Relaxed structures: Mg3Ca on amorphous HfSiO4

The learned potential PET-MAD made the oxide and the electrode by melting and quenching. DFT then relaxed the atoms toward forces of 0.1 eV/Å.

A periodic stack of oxide and electrode (Ca11Hf19Mg32O76Si19), relaxed in r2SCAN:
157
Lattice="10.5 0 0 0 10.5 0 0 0 26.4501" pbc="T T T"
Si 3.854 5.487 0.028
Hf 5.334 2.99 0.088
Si 8.949 6.9 0.053
O 5.962 1.006 0.173
O 3.51 0.034 0.424
O 8.834 0.875 0.497
Si 1.425 6.978 0.505
O 8.56 8.474 0.462
O 5.601 8.942 0.585
O 5.003 6.364 0.738
O 3.427 4.188 0.928
O 1.457 8.519 1.025
Si 5.023 10.425 0.953
Hf 1.714 0.136 1.173
O 8.645 6.19 1.521
Si 5.237 7.703 1.611
O 0.084 3.783 1.742
O 1.741 6.11 1.882
O 5.706 3.422 1.967
Si 8.929 0.986 2.095
O 2.163 1.889 2.199
Hf 1.888 3.917 2.308
O 3.922 8.119 2.448
O 10.449 0.626 2.539
O 5.089 0.176 2.558
O 6.499 7.595 2.603
Hf 8.295 8.3 2.648
Hf 8.897 4.428 2.657
O 7.934 10.3 2.693
O 8.33 2.338 2.772
O 2.191 9.958 3.09
Hf 1.964 7.85 3.245
O 10.326 8.071 3.404
Si 5.744 4.081 3.458
Mg 6.499 1.179 3.592
O 7.211 4.698 3.695
O 4.687 5.315 3.652
Hf 1.348 1.048 4.14
Hf 4.114 9.647 4.139
O 1.736 3.29 4.239
O 9.913 5.115 4.163
O 5.483 2.772 4.411
O 2.657 6.478 4.611
O 8.304 8.5 4.762
Si 4.257 6.384 4.872
O 4.94 7.888 4.995
Si 9.927 8.441 4.993
O 3.117 0.757 5.073
O 5.692 0.232 5.238
O 0.226 9.812 5.338
Si 9.952 5.517 5.752
O 0.672 1.934 5.944
Si 1.521 3.33 5.873
O 10.314 7.121 5.877
Hf 4.626 1.82 6.139
O 4.772 5.612 6.236
O 0.733 4.661 6.384
O 8.553 5.15 6.444
Ca 6.595 8.947 6.353
O 2.983 3.208 6.563
Hf 6.603 4.878 6.799
O 5.875 3.073 7.169
Ca 0.274 0.308 7.474
Ca 3.311 4.974 8.025
Ca 6.23 2.385 9.335
Ca 4.112 9.818 9.463
Mg 7.847 9.879 9.601
Ca 6.666 6.609 9.765
Mg 9.67 2.284 10.223
Mg 2.385 2.16 10.422
Mg 1.141 5.165 11.124
Mg 4.425 4.539 11.183
Ca 0.406 9.45 11.162
Mg 3.429 7.361 11.918
Mg 9.013 6.828 12.124
Mg 7.564 3.892 12.235
Mg 5.973 9.248 12.325
Mg 8.174 0.849 12.714
Mg 5.046 1.94 12.747
Mg 3 10.187 13.022
Mg 0.679 2.476 13.15
Mg 6.117 6.299 13.495
Mg 3.298 4.819 14.145
Mg 0.958 7.306 14.2
Mg 8.175 8.498 14.541
Mg 0.064 10.376 14.714
Mg 8.761 5.364 14.752
Mg 4.171 8.193 15.179
Mg 6.237 0.381 15.281
Mg 6.186 3.587 15.292
Mg 8.911 2.279 15.451
Ca 2.94 1.628 15.857
Mg 0.79 4.406 16.206
Mg 6.641 6.978 16.86
Mg 9.803 7.125 17.086
Mg 1.223 9.428 17.372
Mg 8.55 9.911 17.414
Mg 8.397 4.478 17.587
Ca 4.017 4.824 17.865
Mg 10.425 1.891 18.141
Ca 4.573 9.718 18.365
Mg 7.105 1.983 18.499
Si 2.873 1.993 18.829
O 3.67 3.342 19.53
O 1.374 1.938 19.652
O 3.131 8.756 19.878
O 3.764 0.917 20.027
O 6.538 2.417 20.503
O 1.471 6.497 20.568
Si 2.806 7.424 20.706
Ca 9.419 9.9 20.766
O 4.144 6.521 20.905
O 9.396 1.704 21.191
Hf 4.607 2.49 21.188
Hf 0.791 2.193 21.571
O 0.665 4.132 21.563
Hf 3.187 10.203 21.609
Si 0.707 5.701 21.807
O 1.041 10.445 21.932
O 7.523 0.025 21.962
Hf 7.664 2.066 22.12
O 9.729 6.258 22.116
O 2.532 8.168 22.166
O 5.152 9.38 22.209
O 4.17 4.379 22.321
Si 4.71 5.913 22.321
O 2.769 2.267 22.396
O 6.288 5.813 22.426
O 7.667 8.038 22.611
Si 6.704 9.305 22.677
O 5.73 2.211 22.965
O 1.648 5.926 23.158
Hf 8.067 6.143 23.182
O 8.168 3.869 23.376
O 0.35 1.788 23.633
O 4.024 6.748 23.586
Si 2.461 7.289 23.587
O 3.016 10.385 23.716
Hf 4.849 0.614 23.804
Hf 3.25 3.529 23.962
Hf 0.985 10.217 24.002
O 7.981 1.523 24.341
O 6.486 9.777 24.275
O 1.624 8.307 24.491
O 9.6 9.7 24.471
Si 8.198 3.072 24.826
O 4.105 2.115 25.051
Si 0.507 2.453 25.112
O 1.646 3.577 25.079
O 8.196 6.431 25.155
O 4.526 4.647 25.253
O 9.643 3.197 25.546
Hf 8.105 10.231 25.525
O 7.062 3.556 25.849
O 0.973 1.038 25.868
O 2.638 6.442 25.969
O 0.028 6.66 26.24

A periodic stack of oxide and electrode (Ca11Hf19Mg32O76Si19), relaxed in r2SCAN:
157
Lattice="10.5 0 0 0 10.5 0 0 0 26.6696" pbc="T T T"
O 3.671 9.864 0.011
O 1.553 3.185 0.317
Si 8.6 8.782 0.322
Hf 7.218 4.131 0.644
O 8.259 10.379 0.579
O 1.208 0.328 0.692
O 5.325 7.511 0.686
O 4.02 1.724 1.007
Hf 10.323 4.395 1.072
O 2.342 7.773 1.162
O 6.872 2.141 1.589
Si 7.336 0.559 1.699
Hf 1.855 1.791 1.74
O 8.439 7.94 1.692
Hf 4.511 8.92 1.793
O 5.442 4.426 1.946
O 8.47 5.037 1.957
O 5.94 10.303 1.987
O 0.078 2.765 2.395
O 0.362 6.131 2.367
Si 1.696 7.099 2.513
Hf 4.989 2.569 2.707
O 3.135 9.983 2.85
O 8.308 0.452 3.074
O 3.011 2.99 3.08
O 2.962 6.344 3.208
Hf 8.797 6.663 3.155
O 1.037 8.446 3.279
O 5.185 7.953 3.417
Hf 4.963 5.822 3.541
O 1.231 0.801 3.723
Si 1.886 9.758 3.829
O 6.947 6.319 3.908
Hf 9.871 1.982 4.146
O 4.586 1.504 4.396
O 5.643 3.883 4.381
O 8.445 8.429 4.357
O 8.135 2.844 4.531
Si 8.282 10.037 4.457
O 9.405 5.747 5.001
Hf 2.681 2.501 5.094
O 6.819 10.089 5.145
O 9.53 0.201 5.243
Hf 6.343 7.955 5.191
O 0.623 3.018 5.263
Si 6.844 3.364 5.376
O 2.16 9.397 5.379
O 4.775 6.505 5.496
O 1.383 6.901 5.915
O 2.772 4.228 6.008
Hf 5.118 0.548 6.147
Hf 0.848 5.037 6.129
Hf 3.217 7.724 6.143
O 4.82 9.026 6.125
O 6.318 2.223 6.405
O 7.341 4.538 6.383
Si 8.465 5.713 6.357
O 3.242 1.311 6.576
Ca 0.178 8.945 6.621
O 7.654 7.105 6.671
O 9.647 5.359 7.417
Mg 3.02 4.485 8.13
Mg 3.123 1.24 8.59
Ca 6.432 2.829 8.636
Mg 7.593 7.536 8.775
Mg 2.61 8.184 9.127
Mg 0.051 4.926 9.178
Mg 5.541 10.009 9.275
Mg 8.434 10.285 9.695
Mg 5.021 6.043 9.887
Mg 0.792 0.067 10.457
Mg 9.247 2.476 10.887
Mg 10.025 7.758 11.086
Mg 7.746 5.172 11.289
Ca 3.128 3.347 11.396
Mg 3.497 10.192 11.738
Mg 2.704 6.948 11.849
Mg 6.287 1.178 12.006
Ca 6.4 8.217 12.09
Mg 0.151 4.779 12.4
Mg 8.94 10.243 12.839
Mg 0.741 1.677 13.078
Mg 1.136 9.091 13.469
Mg 5.122 5.392 13.739
Mg 9.091 7.061 14.076
Ca 8.203 3.169 14.213
Mg 3.888 8.312 14.422
Mg 1.719 6.202 14.592
Ca 3.496 1.183 14.85
Mg 6.88 0.104 15.083
Mg 0.972 3.48 15.484
Mg 6.481 7.701 15.607
Mg 10.279 0.464 15.782
Mg 1.722 8.569 16.55
Mg 5.632 2.913 16.771
Mg 7.661 5.327 16.823
Ca 3.99 6.052 17.167
Mg 0.319 5.807 17.783
Mg 2.656 2.332 18.071
Ca 8.547 8.415 18.132
Ca 4.844 10.191 18.164
Ca 9.408 2.768 18.45
O 0.459 4.281 19.199
Ca 1.637 9.18 19.663
O 8.097 4.293 19.773
Si 8.916 5.816 19.796
O 2.757 3.345 19.941
O 7.681 9.674 19.961
O 7.762 6.996 20.053
O 5.499 0.649 20.222
O 7.845 1.847 20.483
O 5.655 3.433 20.463
Si 1.442 4.18 20.465
Si 7.018 0.454 20.707
Si 7.221 3.371 20.785
Hf 4.16 2.177 20.87
O 1.937 5.636 21.048
O 9.527 5.627 21.346
Hf 7.396 8.249 21.504
O 0.732 3.32 21.675
O 1.823 8.232 21.77
O 5.702 7.516 22.145
O 7.525 3.648 22.341
Si 1.908 6.676 22.298
O 7.043 10.319 22.271
O 5.3 1.969 22.744
O 3.104 3.108 22.657
O 8.841 7.753 22.692
Si 9.512 6.269 22.824
Hf 2.305 9.9 22.939
Si 1.508 2.712 22.965
O 1.36 1.125 23.119
O 3.349 6.528 23.088
O 0.598 6.35 23.242
O 5.632 5.173 23.337
Si 4.946 6.71 23.312
O 4.226 9.803 23.292
Si 7.173 4.47 23.684
Hf 5.698 0.376 23.78
O 8.461 5.455 23.836
Hf 4.485 3.369 24.177
O 1.076 3.455 24.335
O 1.759 9.067 24.578
O 5.32 7.35 24.738
O 6.552 3.473 24.836
O 3.912 1.638 25.027
O 3.283 4.425 25.323
Si 1.715 4.171 25.652
O 5.889 0.468 25.802
O 7.481 8.25 25.918
Si 6.24 7.202 26.084
O 0.786 5.351 26.234
O 6.812 5.707 26.227
Si 4.382 0.786 26.356
O 10.104 8.633 26.468
Hf 1.511 9.101 26.505
O 8.958 3.563 26.639
